Relaxed structures: amorphous SiO2/HfO2 with an oxide layer of 50% Eu and 50% Ga

Each slab has the added oxide between SiO2 below and HfO2 above. Learned potentials melted, quenched and relaxed it. DFT then relaxed only its middle, for up to 12 steps.

A slab (Eu4Ga4Hf24O108Si24), relaxed in r2SCAN:
164
Lattice="10.5 0 0 0 10.5 0 0 0 29" pbc="T T F"
O 6.786 10.088 5.339
O 9.535 0.22 5.544
O 4.285 0.281 5.532
O 1.712 0.873 5.467
O 4.627 8.132 5.598
O 4.343 5.45 5.846
O 7.779 2.079 5.898
O 3.583 2.873 5.891
O 2.183 6.984 5.914
Si 5.308 9.598 5.949
Si 8.001 0.454 6.077
Si 3.167 1.306 6.1
O 9.868 6.897 6.223
Si 0.483 0.132 6.279
Si 3.774 6.914 6.31
O 8.024 4.979 6.49
O 0.832 9.074 6.552
Si 4.42 4.039 6.674
Si 0.841 7.464 6.701
Si 7.532 3.424 6.822
O 5.934 3.531 6.88
Si 8.569 6.41 7.112
O 7.524 7.674 7.354
O 5.565 9.463 7.546
O 7.997 10.326 7.606
O 0.487 0.898 7.726
O 3.092 1.121 7.705
O 3.866 6.94 7.954
Si 7.041 9.083 8.108
O 8.294 2.97 8.173
O 3.903 4.361 8.188
O 1.005 6.893 8.225
O 9.058 6.115 8.623
Si 1.804 0.98 8.67
Si 3.947 5.738 9.061
Si 10.476 6.399 9.394
O 1.851 2.299 9.61
O 7.047 8.858 9.69
O 1.817 10.235 9.73
Si 8.276 2.801 9.761
O 5.336 5.78 9.848
O 9.431 1.74 10.171
O 6.812 2.276 10.195
O 2.845 5.937 10.204
O 0.519 5.119 10.259
O 4.374 2.634 10.464
O 10.367 7.536 10.565
O 8.464 4.151 10.654
Si 2.846 2.486 10.878
Si 1.836 5.227 11.249
Si 7.066 8.399 11.237
Si 5.745 2.765 11.297
Si 1.776 10.425 11.338
Si 5.556 5.844 11.464
O 6.856 6.824 11.479
O 2.364 3.77 11.681
O 2.781 1.134 11.779
Si 9.652 1.548 11.781
O 5.804 4.292 11.901
O 8.498 8.567 11.926
O 0.35 0.434 12.005
Si 9.691 7.457 12.044
O 6.013 9.373 12.039
Si 9.008 4.298 12.195
O 2.162 9.155 12.207
O 10.103 3.041 12.335
O 8.319 0.986 12.4
O 9.369 5.887 12.392
O 4.495 6.553 12.398
O 1.64 5.995 12.645
O 5.847 1.9 12.676
Ga 6.811 0.301 13.049
Eu 4.045 8.55 13.124
O 7.973 3.964 13.35
O 10.373 7.995 13.413
Si 1.913 5.846 14.291
Eu 0.907 9.924 14.329
Hf 6.516 3.241 14.483
O 2.808 4.602 14.662
O 2.562 7.319 14.694
O 6.581 10.103 14.724
O 9.299 0.244 14.753
O 3.181 9.851 14.79
Ga 9.763 7.029 14.954
O 0.448 5.674 15.063
O 5.009 2.177 15.231
O 7.94 7.446 15.165
O 0.976 1.579 15.284
O 6.137 4.924 15.321
Eu 2.899 2.726 15.718
Hf 8.199 9.475 15.697
O 7.696 2.318 15.785
Ga 6.473 6.525 15.951
Ga 3.269 8.503 16.025
O 10.275 8.561 15.996
Hf 9.667 1.769 16.093
O 5.002 7.793 16.276
Eu 5.849 1.244 17.095
O 2.131 9.197 17.33
O 9.468 0.329 17.351
O 7.199 9.752 17.448
O 9.488 3.289 17.497
O 1.714 3.426 17.528
O 9.637 6.418 17.619
O 4.064 2.312 17.746
O 1.723 6.441 17.725
O 6.869 6.746 17.724
Hf 0.446 8.038 17.897
Hf 0.336 4.807 18.028
O 4.609 10.154 18.109
Hf 5.75 8.444 18.18
O 4.091 4.786 19.046
O 9.387 8.52 19.048
Hf 2.927 3.101 19.098
Hf 8.22 6.447 19.214
O 4.126 7.992 19.241
Hf 2.928 9.872 19.156
Hf 8.489 10.364 19.189
O 7.012 1.446 19.273
Hf 8.45 3.083 19.337
Hf 3.02 6.324 19.293
O 2.145 1.188 19.594
O 9.564 4.809 19.565
O 9.522 1.422 19.717
O 7.101 4.749 19.67
O 1.604 4.773 19.719
O 1.584 8.34 19.683
O 6.955 8.271 19.751
O 2.876 3.042 21.326
O 8.127 3.038 21.322
O 2.876 6.541 21.325
O 8.125 6.537 21.323
O 2.876 10.039 21.325
O 8.125 10.037 21.323
O 0.347 3.038 21.521
O 5.598 3.037 21.52
O 0.348 6.54 21.52
O 5.597 6.537 21.518
O 0.348 10.04 21.521
O 5.596 10.038 21.518
Hf 1.46 1.289 21.809
Hf 6.71 1.288 21.805
Hf 1.46 4.791 21.809
Hf 6.711 4.788 21.805
Hf 1.462 8.29 21.808
Hf 6.71 8.288 21.806
Hf 4.125 3.038 22.91
Hf 9.373 3.037 22.909
Hf 4.124 6.537 22.909
Hf 9.373 6.537 22.909
Hf 4.124 10.037 22.91
Hf 9.374 10.037 22.91
O 0.018 1.287 23.333
O 2.826 1.291 23.283
O 5.269 1.287 23.331
O 8.076 1.29 23.28
O 0.017 4.788 23.331
O 2.826 4.794 23.285
O 5.269 4.787 23.331
O 8.076 4.789 23.282
O 0.018 8.288 23.333
O 2.827 8.291 23.284
O 5.27 8.287 23.329
O 8.076 8.288 23.281

A slab (Eu4Ga4Hf24O108Si24), relaxed in r2SCAN:
164
Lattice="10.5 0 0 0 10.5 0 0 0 29" pbc="T T F"
O 10.209 9.089 5.372
O 5.078 9.391 5.437
O 7.659 10.104 5.362
O 9.969 1.146 5.459
O 5.818 1.536 5.476
O 4.571 6.675 5.553
O 2.568 8.235 5.572
O 1.618 2.688 5.722
Si 6.171 0 5.938
O 4.926 4.071 5.923
Si 9.177 10.267 5.892
O 2.42 5.132 5.963
Si 4.148 8.184 6.026
O 7.561 3.459 6.111
Si 1.2 8.951 6.086
O 1.77 10.483 6.098
Si 0.911 1.338 6.228
Si 6.017 2.934 6.316
Si 4.015 5.354 6.341
Si 1.333 4.062 6.557
O 10.188 4.301 6.563
Si 8.727 3.839 7.201
O 0.701 8.116 7.39
O 9.097 10.41 7.532
O 6.209 0.022 7.568
O 4.386 8.223 7.649
O 0.667 1.459 7.828
O 5.759 2.565 7.887
O 4.184 5.686 7.95
O 1.819 3.884 8.078
O 8.077 5.046 8.062
O 8.884 2.545 8.174
Si 9.695 1.157 8.418
Si 5.887 1.155 8.678
Si 4.749 7.035 8.709
O 6.361 6.863 8.919
Si 0.97 7.788 8.925
Si 7.641 6.006 9.244
O 0.988 6.163 9.193
O 8.751 7.165 9.247
O 2.323 8.581 9.344
O 4.501 0.934 9.425
Si 1.383 4.592 9.486
O 7.124 1.004 9.732
O 9.886 1.134 10.031
O 0.028 8.573 10.051
O 0.107 3.773 10.194
O 4.301 7.418 10.216
O 2.659 4.523 10.455
Si 9.172 7.923 10.582
O 7.588 5.327 10.726
Si 3.153 8.454 10.758
Si 9.859 2.51 10.927
Si 4.253 0.907 11.023
Si 7.219 1.42 11.296
O 8.235 2.728 11.31
O 8.074 8.882 11.256
O 3.758 9.897 11.301
O 3.231 2.11 11.365
Si 3.347 3.745 11.707
O 9.473 6.75 11.738
O 5.662 1.372 11.761
O 2.266 7.854 11.928
Si 8.165 5.761 12.184
O 4.663 4.362 12.323
O 10.462 2.198 12.398
O 8.011 0.597 12.48
Si 7.925 9.458 12.793
O 2.308 3.806 12.969
O 7.198 6.644 13.111
O 8.701 4.684 13.271
Eu 0.684 7.438 13.29
Ga 1.547 2.248 13.382
O 6.43 9.311 13.384
O 2.251 0.643 13.737
O 9.159 8.992 13.697
Eu 8.82 2.604 14.091
O 1.58 5.833 14.417
O 4.141 8.209 14.443
Eu 3.988 4.74 14.498
Si 5.638 8.79 14.716
O 0.575 2.963 14.951
Hf 7.568 6.064 15.006
O 1.248 8.781 14.969
Hf 2.874 9.806 14.961
O 4.231 2.618 15.074
O 6.101 4.892 15.274
O 7.21 1.619 15.442
O 9.648 6.632 15.396
O 6.708 7.85 15.509
O 5.066 10.171 15.492
O 9.774 0.78 15.635
Hf 0.531 5.037 15.787
O 8.863 4.248 16.001
Eu 9.674 8.827 15.962
Ga 0.852 1.556 16.197
Hf 5.306 1.573 16.166
O 2.477 4.439 16.42
O 2.47 0.685 16.503
Ga 8.32 0.988 16.78
O 7.901 9.828 17.411
O 0.562 9.564 17.486
O 6.238 2.84 17.589
Hf 7.851 4.081 17.716
O 0.756 5.797 17.725
O 7.157 5.928 17.795
O 1.04 2.429 17.864
O 8.796 2.233 18.025
O 4.569 0.937 18.089
Ga 2.737 1.379 18.322
Hf 2.588 4.709 18.33
O 4.086 5.942 18.618
O 3.57 3.042 18.968
O 9.273 4.371 19.207
O 9.375 8.021 19.244
Hf 5.882 6.098 19.301
Hf 5.468 2.291 19.356
Hf 10.255 2.46 19.395
Hf 0.54 9.431 19.352
Hf 7.871 9.548 19.357
Hf 10.359 6.191 19.451
O 9.498 0.333 19.598
O 1.665 0.696 19.756
O 6.478 4.175 19.794
O 6.731 0.721 19.86
O 1.251 4.301 19.875
O 1.348 7.599 19.878
O 6.715 7.855 19.861
O 0.168 2.464 21.496
O 5.419 2.467 21.5
O 0.173 5.967 21.498
O 5.422 5.965 21.499
O 0.171 9.469 21.499
O 5.422 9.468 21.5
O 2.697 2.466 21.698
O 7.947 2.465 21.695
O 2.7 5.965 21.697
O 7.95 5.966 21.693
O 2.7 9.466 21.696
O 7.948 9.466 21.703
Hf 1.586 0.715 21.981
Hf 6.836 0.716 21.985
Hf 1.586 4.216 21.983
Hf 6.835 4.216 21.982
Hf 1.588 7.716 21.982
Hf 6.837 7.715 21.984
Hf 4.171 2.465 23.087
Hf 9.423 2.464 23.083
Hf 4.174 5.964 23.086
Hf 9.422 5.964 23.084
Hf 4.173 9.466 23.085
Hf 9.426 9.465 23.087
O 0.221 0.717 23.456
O 3.028 0.716 23.509
O 5.47 0.717 23.458
O 8.28 0.717 23.511
O 0.218 4.215 23.453
O 3.027 4.216 23.511
O 5.469 4.215 23.456
O 8.278 4.216 23.506
O 0.22 7.717 23.455
O 3.03 7.716 23.508
O 5.47 7.714 23.456
O 8.279 7.713 23.51

A slab (Eu4Ga4Hf24O108Si24), relaxed in r2SCAN:
164
Lattice="10.5 0 0 0 10.5 0 0 0 30" pbc="T T F"
O 7.376 3.233 5.458
O 6.539 0.26 5.866
Si 7.037 1.801 6.243
O 9.09 5.178 6.358
O 6.461 5.6 6.412
Si 7.638 4.477 6.499
O 8.537 1.467 6.771
O 10.352 9.984 6.827
O 4.227 7.091 6.872
O 6.605 8.215 6.93
O 5.668 2.308 6.983
O 0.634 2.072 7.051
O 10.481 7.232 7.086
Si 6.073 9.755 7.082
Si 5.798 6.813 7.241
O 4.453 9.65 7.219
Si 9.944 0.983 7.357
O 3.15 3.108 7.448
O 2.06 8.692 7.353
O 0.946 4.693 7.46
Si 10.15 5.696 7.483
Si 0.469 8.68 7.603
Si 3.575 8.362 7.689
Si 1.544 3.213 7.789
O 7.687 3.846 7.997
Si 4.573 2.698 8.109
O 6.627 10.364 8.498
O 5.784 6.479 8.848
O 9.738 0.863 8.958
O 5.279 3.87 9.023
O 9.519 5.755 8.977
O 4.537 1.378 9.065
O 0.088 8.867 9.185
O 3.736 7.984 9.278
O 1.504 2.949 9.377
Si 6.876 3.673 9.381
Si 5.978 0.838 9.63
O 6.996 2.123 9.861
Si 10.135 10.181 9.956
Si 4.99 7.226 10.062
O 7.27 4.896 10.299
Si 8.749 5.504 10.405
Si 1.991 3.346 10.921
O 6.023 8.213 10.861
O 8.828 9.948 10.861
O 0.911 10.39 10.907
O 5.697 0.224 11.072
O 4.396 6.205 11.111
O 8.665 6.897 11.235
O 1.143 4.686 11.307
O 3.435 3.873 11.433
O 9.257 4.409 11.519
O 1.613 2.087 11.896
Si 5.963 9.413 11.97
Si 1.063 0.642 12.332
Si 3.808 5.273 12.297
Si 0.036 4.662 12.466
Si 8.888 9.945 12.467
Si 8.873 7.041 12.835
O 7.332 9.783 12.862
O 9.992 0.565 12.954
O 2.617 6.19 13.04
O 9.58 8.534 12.991
O 4.801 9.069 12.996
O 10.241 6.139 13.191
O 2.021 10.156 13.203
O 4.76 4.975 13.544
O 0.295 3.568 13.58
Eu 1.361 7.946 13.583
O 7.664 6.834 13.816
Ga 3.705 9.831 14.185
O 4.221 0.807 15.044
O 1.903 1.975 15.028
Si 0.967 3.282 15.042
O 3.003 8.317 15.089
Eu 3.738 5.926 15.269
O 1.796 4.633 15.483
O 0.355 8.549 15.548
Ga 7.343 6.338 15.558
Si 3.044 1.323 16.033
O 8.505 4.988 16.005
O 10.242 3.18 16.057
O 5.685 6.032 16.343
O 2.479 10.496 16.803
Eu 0.198 5.33 16.928
O 7.558 7.643 16.901
Hf 1.724 8.65 16.946
Hf 8.327 3.181 17.029
Eu 9.093 9.276 17.028
O 6.697 1.983 17.071
O 3.425 2.336 17.23
O 2.569 6.857 17.228
O 9.157 1.209 17.39
O 10.382 7.424 17.815
Hf 6.422 6.346 18.301
O 7.195 4.519 18.394
O 0.556 9.819 18.428
O 9.589 3.857 18.497
O 4.634 0 18.737
Hf 6.459 1.077 18.749
O 4.526 5.597 18.827
O 7.924 9.895 18.864
O 1.216 2.149 19.02
O 1.174 5.411 18.986
Hf 3.212 1.584 19.05
Ga 2.819 6.38 19.087
Hf 9.858 1.45 19.24
O 5.105 2.441 19.492
Ga 9.963 6.693 19.49
O 8.08 6.875 19.462
O 7.85 2.164 19.668
O 5.875 7.922 19.741
O 2.736 8.17 19.725
Hf 8.255 4.082 20.218
Hf 1.08 3.85 20.335
Hf 4.613 4.222 20.34
Hf 1.019 9.341 20.323
Hf 4.52 9.283 20.297
Hf 7.777 8.708 20.397
O 2.942 2.993 20.475
O 9.937 8.171 20.584
O 2.801 0.086 20.686
O 10.062 0.187 20.793
O 9.921 2.848 20.787
O 6.421 5.023 20.827
O 9.872 5.345 20.796
O 2.919 5.44 20.83
O 6.303 10.302 20.808
O 1.124 4.126 22.431
O 4.618 4.127 22.43
O 8.121 4.131 22.425
O 1.119 9.377 22.427
O 4.627 9.379 22.426
O 8.117 9.379 22.428
O 1.12 1.402 22.628
O 4.623 1.402 22.621
O 8.121 1.407 22.612
O 1.123 6.652 22.623
O 4.621 6.654 22.619
O 8.12 6.655 22.62
Hf 2.87 0.29 22.91
Hf 6.373 0.287 22.91
Hf 9.868 0.289 22.911
Hf 2.872 5.537 22.915
Hf 6.37 5.539 22.91
Hf 9.871 5.541 22.91
Hf 1.121 2.875 24.015
Hf 4.623 2.872 24.012
Hf 8.121 2.873 24.007
Hf 1.121 8.123 24.011
Hf 4.622 8.123 24.01
Hf 8.12 8.124 24.012
O 2.873 1.724 24.438
O 6.375 1.722 24.435
O 9.866 1.726 24.438
O 2.87 4.165 24.389
O 6.369 4.164 24.381
O 9.869 4.167 24.382
O 2.873 6.976 24.438
O 6.37 6.973 24.437
O 9.871 6.975 24.436
O 2.871 9.416 24.379
O 6.37 9.416 24.386
O 9.866 9.417 24.383

A slab (Eu4Ga4Hf24O108Si24), relaxed in r2SCAN:
164
Lattice="10.5 0 0 0 10.5 0 0 0 29" pbc="T T F"
O 6.931 1.698 5.248
O 6.355 4.455 5.477
O 7.755 9.486 5.472
O 8.863 3.273 5.597
O 6.727 7.056 5.747
O 9.401 7.14 5.835
Si 7.271 3.165 5.892
Si 6.895 0.259 6.049
O 0.881 2.665 6.085
Si 8.002 7.991 6.133
O 5.298 10.439 6.051
O 4.234 6.1 6.162
Si 5.842 5.8 6.293
O 1.516 6.285 6.3
O 3.029 1.208 6.669
Si 10.006 3.238 6.734
O 3.01 3.944 6.692
Si 10.464 6.344 6.841
Si 2.876 5.554 6.885
Si 2.219 2.569 7.003
O 10.113 4.796 7.18
Si 4.367 0.51 7.255
O 7.133 3.147 7.504
O 7.339 0.576 7.608
O 8.03 8.326 7.718
O 6.109 5.636 7.88
O 9.803 2.257 8.052
O 5.075 1.674 8.157
O 4.183 9.731 8.217
O 10.271 7.116 8.265
Si 6.678 1.872 8.375
O 2.779 5.827 8.485
O 1.797 2.549 8.583
Si 8.895 7.682 8.923
O 5.858 8.043 9.079
Si 6.277 6.489 9.215
Si 0.39 2.292 9.358
O 7.876 6.478 9.496
Si 4.56 8.905 9.49
O 6.964 2.084 9.949
Si 3.498 6.245 9.878
O 3.413 7.875 9.95
O 5.083 5.833 10.139
O 9.267 8.445 10.305
O 0.756 1.031 10.359
O 10.332 3.413 10.472
O 4.875 10.07 10.559
O 2.597 5.591 11.013
Si 6.994 1.894 11.558
O 0.34 6.804 11.678
Si 9.524 7.724 11.768
O 6.023 8.221 11.83
O 7.052 0.288 11.861
Si 1.439 1.143 11.89
Si 5.728 9.831 11.893
O 2.835 1.9 12.023
Si 9.886 3.165 12.03
O 8.331 2.679 12.083
Si 1.826 6.357 12.209
O 8.216 6.787 12.193
O 5.954 2.616 12.574
O 0.308 2.046 12.698
O 2.675 7.528 12.838
O 1.535 10.268 12.76
Si 6.825 7.257 12.857
O 9.543 8.799 12.943
O 9.681 4.366 13.168
O 4.84 10.27 13.152
O 1.632 5.162 13.293
O 6.122 5.973 13.555
Eu 4.123 1.814 13.752
Ga 0.263 9.672 13.949
Eu 7.367 4.079 13.974
O 6.845 8.242 14.155
Si 0.353 5.004 14.254
Eu 3.428 8.914 14.258
O 9.348 0.116 14.74
O 10.308 6.404 14.847
Ga 7.848 9.57 14.989
O 3.35 0.457 15.367
O 0.71 3.944 15.365
O 1.354 9.11 15.361
O 5.642 2.886 15.524
O 6.641 0.347 15.576
O 8.216 2.505 15.723
O 7.765 5.56 15.666
Hf 6.2 6.856 15.771
O 4.81 8.34 16.006
Si 6.752 1.835 16.124
Ga 9.621 1.244 16.233
O 0.943 1.43 16.229
O 4.783 5.449 16.17
Ga 9.276 6.523 16.344
O 8.045 8.229 16.265
Hf 2.017 10.409 16.721
Eu 1.104 3.593 17.441
Hf 4.829 4.015 17.446
O 9.672 5.012 17.625
O 9.256 10.455 17.567
O 6.67 2.078 17.755
O 3.217 2.791 17.863
O 6.394 7.287 17.856
O 9.758 7.521 17.908
O 2.943 7.736 17.93
O 9.795 2.374 17.958
Hf 4.684 8.669 17.991
O 6.6 4.637 18.07
O 3.693 10.438 18.133
Hf 8.172 8.859 18.305
Hf 8.306 3.725 18.372
O 6.328 9.838 18.477
O 1.287 0.17 18.727
O 1.361 5.235 19.02
O 4.435 5.193 19.063
Hf 10.052 0.938 19.392
Hf 2.959 1.405 19.383
Hf 10.104 6.264 19.422
Hf 2.838 6.522 19.448
Hf 6.667 0.972 19.543
Hf 6.436 6.134 19.5
O 8.337 5.079 19.812
O 8.4 10.287 19.846
O 4.857 1.976 19.931
O 1.212 2.34 19.941
O 8.191 2.348 19.925
O 4.784 7.634 19.904
O 8.101 7.571 19.914
O 1.138 7.541 20.033
O 2.99 1.135 21.579
O 6.493 1.136 21.578
O 9.988 1.13 21.576
O 2.985 6.384 21.576
O 6.491 6.386 21.573
O 9.994 6.379 21.574
O 2.991 3.661 21.767
O 6.49 3.662 21.765
O 9.99 3.655 21.77
O 2.991 8.91 21.768
O 6.49 8.912 21.765
O 9.992 8.907 21.767
Hf 1.241 2.542 22.059
Hf 4.74 2.545 22.059
Hf 8.239 2.542 22.06
Hf 1.24 7.79 22.06
Hf 4.739 7.796 22.057
Hf 8.239 7.794 22.055
Hf 2.99 5.128 23.158
Hf 6.49 5.129 23.155
Hf 9.99 5.127 23.159
Hf 2.991 10.377 23.16
Hf 6.491 10.379 23.159
Hf 9.99 10.376 23.159
O 1.238 1.167 23.53
O 4.741 1.17 23.53
O 8.241 1.169 23.534
O 1.238 6.418 23.535
O 4.739 6.42 23.526
O 8.24 6.421 23.526
O 1.242 3.977 23.585
O 4.741 3.979 23.585
O 8.237 3.98 23.585
O 1.241 9.227 23.587
O 4.741 9.228 23.586
O 8.239 9.228 23.582

A slab (Eu4Ga4Hf24O108Si24), relaxed in r2SCAN:
164
Lattice="10.5 0 0 0 10.5 0 0 0 29" pbc="T T F"
O 0.493 5.216 5.119
O 2.573 7.153 5.307
O 10.473 7.84 5.562
O 10.097 2.412 5.723
Si 1.056 6.641 5.745
O 5.292 7.533 5.827
O 3.752 9.564 5.859
O 7.954 8.522 5.973
Si 0.107 3.94 6.112
O 7.368 5.939 6.187
Si 3.743 7.962 6.16
O 5.491 1.182 6.326
Si 6.806 7.455 6.443
O 10.063 10.273 6.449
Si 9.496 8.738 6.515
O 2.925 1.389 6.598
Si 4.159 0.345 6.752
Si 9.605 1.288 6.831
O 1.523 3.655 6.816
O 8.011 1.134 6.859
O 6.892 3.44 6.98
O 9.396 4.462 7.049
Si 7.82 4.749 7.213
Si 6.64 1.864 7.257
O 1.114 6.364 7.337
Si 2.595 2.684 7.489
O 3.295 7.754 7.724
O 3.906 3.559 7.808
O 6.683 7.696 8.055
O 9.544 8.254 8.076
O 10.08 1.79 8.325
O 5.128 5.672 8.276
O 4.412 10.347 8.288
Si 2.109 6.927 8.469
O 7.615 5.301 8.731
O 6.284 1.548 8.822
O 2.072 2.208 8.925
Si 4.027 4.717 8.929
Si 6.416 6.373 8.939
O 2.72 5.626 9.213
Si 0.811 1.356 9.374
O 1.739 10.461 9.449
O 1.217 7.742 9.5
Si 10.122 8.017 9.563
Si 3.39 10.2 9.569
O 4.505 3.999 10.242
O 9.433 6.677 10.225
Si 5.862 1.31 10.414
O 3.605 8.846 10.392
O 6.262 6.681 10.525
O 4.247 0.772 10.568
O 9.923 9.272 10.555
O 0.297 1.953 10.775
O 6.763 10.49 10.943
O 10.033 4.452 11.639
O 5.915 2.309 11.692
Si 9.488 5.981 11.686
Si 0.574 3.169 11.809
O 2.045 3.831 11.87
Hf 4.089 3.89 12.15
Si 6.423 6.195 12.064
Eu 4.511 9.396 12.231
Ga 9.89 8.823 12.32
O 8.008 6.078 12.443
Si 7.487 10.35 12.448
O 5.785 4.849 12.573
O 10.312 7.008 12.662
O 8.079 8.871 12.68
O 8.569 0.955 12.885
O 5.428 7.322 12.867
O 0.495 2.495 13.282
O 6.134 0.04 13.379
O 3.387 5.542 13.373
O 4.079 2.627 13.621
O 3.167 8.2 13.656
O 0.334 9.693 13.677
Si 4.132 6.865 13.871
Ga 10.071 1.034 13.988
Hf 5.895 1.998 13.995
Eu 1.492 4.516 14.363
O 9.81 4.661 14.702
Ga 1.514 8.413 14.659
O 7.24 3.087 14.878
Eu 9.035 6.707 14.969
O 0.936 6.737 15.131
O 4.657 6.796 15.392
O 9.841 1.755 15.623
O 7.126 7.853 15.605
O 5.249 1.267 15.677
Hf 8.817 3.451 15.919
O 1.801 9.326 16.143
O 2.257 3.724 16.218
Si 5.662 7.828 16.219
O 4.851 9.231 16.28
O 8.202 5.454 16.603
Si 4.796 0.269 16.843
O 3.335 0.699 17.418
Hf 1.993 2.32 17.622
O 5.702 7.248 17.789
O 8.533 3.149 17.904
O 6.018 0.321 17.965
O 0.503 3.778 18.031
Eu 1.861 5.536 18.005
Hf 1.658 9.325 18.04
O 0.628 7.508 18.064
O 0.782 0.664 18.167
O 6.111 4.018 18.219
Hf 7.199 5.778 18.276
O 8.184 7.82 18.659
Ga 7.12 9.349 18.745
O 8.338 0.207 18.76
Hf 7.144 2.009 18.781
O 3.137 3.267 18.832
O 3.225 8.59 18.923
O 3.583 5.801 19.307
O 8.71 5.534 19.523
Hf 9.813 3.818 19.646
Hf 9.908 7.302 19.647
Hf 4.72 4.076 19.682
Hf 4.627 7.497 19.7
Hf 10.005 0.666 19.755
O 0.316 9.237 20.003
O 0.641 5.672 20.065
O 5.972 5.819 20.119
O 6 8.965 20.118
O 8.588 2.235 20.166
O 0.656 2.283 20.19
O 5.819 2.376 20.172
O 4.685 0.486 21.789
O 9.936 0.483 21.785
O 4.685 3.99 21.792
O 9.937 3.984 21.781
O 4.685 7.486 21.792
O 9.934 7.483 21.782
O 1.965 0.482 21.989
O 7.215 0.482 21.976
O 1.967 3.981 21.986
O 7.216 3.982 21.977
O 1.966 7.484 21.987
O 7.212 7.48 21.984
Hf 0.853 2.232 22.271
Hf 6.1 2.232 22.267
Hf 0.853 5.732 22.267
Hf 6.098 5.73 22.275
Hf 0.852 9.232 22.27
Hf 6.1 9.232 22.269
Hf 3.439 0.482 23.377
Hf 8.686 0.48 23.368
Hf 3.438 3.982 23.378
Hf 8.688 3.98 23.366
Hf 3.438 7.482 23.379
Hf 8.689 7.479 23.368
O 4.735 2.236 23.744
O 9.984 2.235 23.741
O 9.984 5.73 23.739
O 4.737 9.235 23.748
O 9.985 9.229 23.742
O 2.293 2.232 23.803
O 7.542 2.23 23.79
O 2.292 5.733 23.798
O 4.735 5.733 23.753
O 7.543 5.728 23.796
O 2.294 9.233 23.802
O 7.544 9.233 23.791

A slab (Eu4Ga4Hf24O108Si24), relaxed in r2SCAN:
164
Lattice="10.5 0 0 0 10.5 0 0 0 29" pbc="T T F"
O 1.396 0.926 5.258
O 4.021 1.155 5.299
O 2.792 8.955 5.305
O 6.609 2.054 5.453
O 0.823 3.657 5.563
Si 2.76 0.124 5.718
O 9.337 1.757 5.705
O 4.731 3.863 5.828
O 4.261 6.503 5.755
Si 0.438 2.083 5.948
Si 5.057 2.26 5.986
Si 2.963 7.455 6.135
O 1.676 6.366 6.152
O 9.622 5.495 6.364
Si 7.914 2.068 6.458
Si 0.707 5.04 6.502
Si 5.08 5.308 6.553
O 6.716 5.609 6.566
Si 8.201 5.135 7.135
O 8.079 3.522 7.162
O 2.84 0.066 7.337
O 0.707 1.94 7.53
O 7.493 1.018 7.649
O 5.08 1.998 7.599
O 3.342 8.028 7.613
O 5.368 9.921 7.912
O 1.086 4.467 8.014
O 4.499 5.243 8.082
Si 3.788 9.513 8.106
Si 6.01 0.874 8.328
O 8.447 5.785 8.592
Si 0.792 3.009 8.733
O 9.895 3.305 9.511
Si 4.043 5.839 9.533
O 2.502 6.322 9.517
O 10.42 6.731 9.704
O 3.738 9.455 9.737
O 6.039 0.981 9.915
O 1.744 2.301 9.85
Si 8.853 6.506 9.95
O 4.855 7.111 10.163
O 8.055 7.86 10.288
O 4.211 4.603 10.543
Si 1.282 6.577 10.521
O 7.7 2.694 10.796
Si 4.601 8.585 10.841
Si 9.271 2.791 10.892
O 8.578 5.554 11.248
O 10.151 1.387 11.258
Si 1.333 1.593 11.261
Si 6.465 1.704 11.31
O 1.377 7.969 11.319
O 6.059 9.061 11.344
O 1.208 5.241 11.444
O 1.937 0.159 11.57
Si 7.503 8.415 11.737
O 5.147 2.521 11.787
Si 4.822 4.107 11.951
O 9.743 3.6 12.233
O 6.268 4.784 12.181
O 3.651 8.715 12.169
Si 2.076 9.129 12.194
O 1.659 2.743 12.404
O 7.085 0.867 12.486
Si 0.772 4.151 12.527
Si 7.578 5.596 12.535
O 8.644 9.216 12.491
O 7.205 7.154 12.792
O 3.863 4.398 13.187
Eu 9.056 0.605 13.379
O 1.33 9.199 13.609
O 0.709 4.818 13.966
O 8.171 5.1 13.992
O 7.858 2.21 14.692
O 10.455 2.376 14.66
Ga 9.034 3.594 14.79
Eu 3.318 3.229 14.879
O 4.361 1.127 15.131
O 5.457 7.109 15.429
O 9.927 7.309 15.39
Hf 0.89 8.745 15.501
O 9.955 10.214 15.466
Eu 7.511 6.683 15.689
O 2.133 7.052 15.668
Hf 0.576 5.702 15.751
O 2.698 9.566 15.987
Ga 0.319 1.304 16.057
Eu 6.351 1.807 16.086
Si 3.356 0.476 16.234
O 2.074 4.399 16.23
O 2.14 1.567 16.346
O 5.118 3.617 16.306
Ga 3.888 7.153 16.27
O 9.371 4.585 16.407
O 4.35 0.51 17.604
O 7.462 8.36 17.602
O 10.086 0.97 17.703
O 6.991 5.758 17.701
O 4.254 8.293 17.734
O 0.325 8.714 17.678
O 7.26 0.402 17.77
O 7.419 3.161 17.839
O 3.905 5.784 17.801
O 0.68 6.028 17.82
Hf 9.119 9.598 18.079
Hf 5.566 4.309 18.165
Hf 2.142 4.556 18.194
Ga 9.136 4.125 18.322
Hf 5.771 9.421 18.258
O 0.542 3.392 18.502
O 3.525 3.215 18.591
Hf 7.445 6.86 19.348
Hf 0.557 7.296 19.341
Hf 3.97 1.516 19.429
Hf 7.402 1.728 19.405
Hf 3.909 7.083 19.449
Hf 0.232 1.674 19.453
O 5.683 2.748 19.55
O 9.133 8.109 19.514
O 2.267 8.178 19.64
O 9.014 5.498 19.655
O 5.788 8.093 19.723
O 9.119 0.238 19.839
O 2.1 0.823 19.775
O 9.031 2.802 19.776
O 5.626 0.232 19.855
O 5.621 5.547 19.87
O 2.215 5.639 19.908
O 0.386 1.465 21.508
O 3.895 1.465 21.51
O 7.385 1.466 21.511
O 0.39 6.717 21.508
O 3.893 6.714 21.509
O 7.387 6.716 21.509
O 0.39 4.185 21.697
O 3.892 4.184 21.699
O 7.394 4.186 21.701
O 0.386 9.437 21.711
O 3.889 9.436 21.708
O 7.384 9.435 21.71
Hf 2.137 0.047 21.992
Hf 9.134 0.049 21.994
Hf 5.637 0.052 21.997
Hf 2.141 5.299 21.986
Hf 5.642 5.302 21.986
Hf 9.141 5.3 21.987
Hf 0.388 2.713 23.091
Hf 3.89 2.713 23.093
Hf 7.39 2.714 23.095
Hf 0.386 7.959 23.097
Hf 3.888 7.96 23.097
Hf 7.384 7.96 23.098
O 2.138 1.414 23.464
O 5.638 1.417 23.474
O 9.135 1.414 23.467
O 2.139 3.855 23.511
O 5.64 3.86 23.512
O 9.142 3.858 23.517
O 2.137 6.66 23.464
O 5.639 6.662 23.468
O 9.138 6.662 23.466
O 2.137 9.103 23.52
O 5.635 9.107 23.526
O 9.134 9.104 23.522
